Relaxed surfaces of FeV2N3 (P-6m2)

Miller indices refer to the conventional cell with roughly a = 2.8 Å, c = 15.5 Å. A slab's termination, or an adsorbate's site, needn't be the most stable one. Unless it was free, the lattice is the bulk crystal's, which may come from another functional.

A (0001) slab (4 Fe, 12 N and 8 V atoms), relaxed in r2SCAN:
24
Lattice="2.7455 0 0 0 4.7553 0 0 0 30.1264" pbc="T T F"
N 1.373 0.824 7.575
Fe 0 4.623 8.414
Fe 1.373 2.324 8.584
N 1.373 3.966 9.826
N 0 1.635 9.921
V 0 0.014 11.092
V 1.373 2.397 11.126
N 1.373 3.98 12.434
N 0 1.595 12.456
V 0 0.014 13.741
V 1.373 2.391 13.752
N 0 1.599 15.067
N 1.373 3.977 15.059
V 0 0.014 16.375
V 1.373 2.391 16.385
N 0 1.602 17.693
N 1.373 3.972 17.67
V 0 0.019 19.001
V 1.373 2.391 19.035
N 1.373 4.012 20.206
N 0 1.588 20.301
Fe 0 4.702 21.542
Fe 1.373 2.245 21.713
N 0 3.202 22.551

A (0001) slab (2 Fe, 6 N and 4 V atoms, net moment 1.2 μB), relaxed in r2SCAN with the first 4 atoms held:
12
Lattice="2.7455 0 0 -1.3727 2.3777 0 0 0 28.878" pbc="T T F"
N 0 1.585 12.449
V 0 0 13.747
N 0 1.585 15.063
V 0 0 16.38
N 1.373 0.793 7.594
Fe 0 0 8.471
N 0 1.585 9.908
V 0 0 11.099
N 0 1.585 17.675
V 0 0 19.021
N 0 1.585 20.261
Fe 0 0 21.606
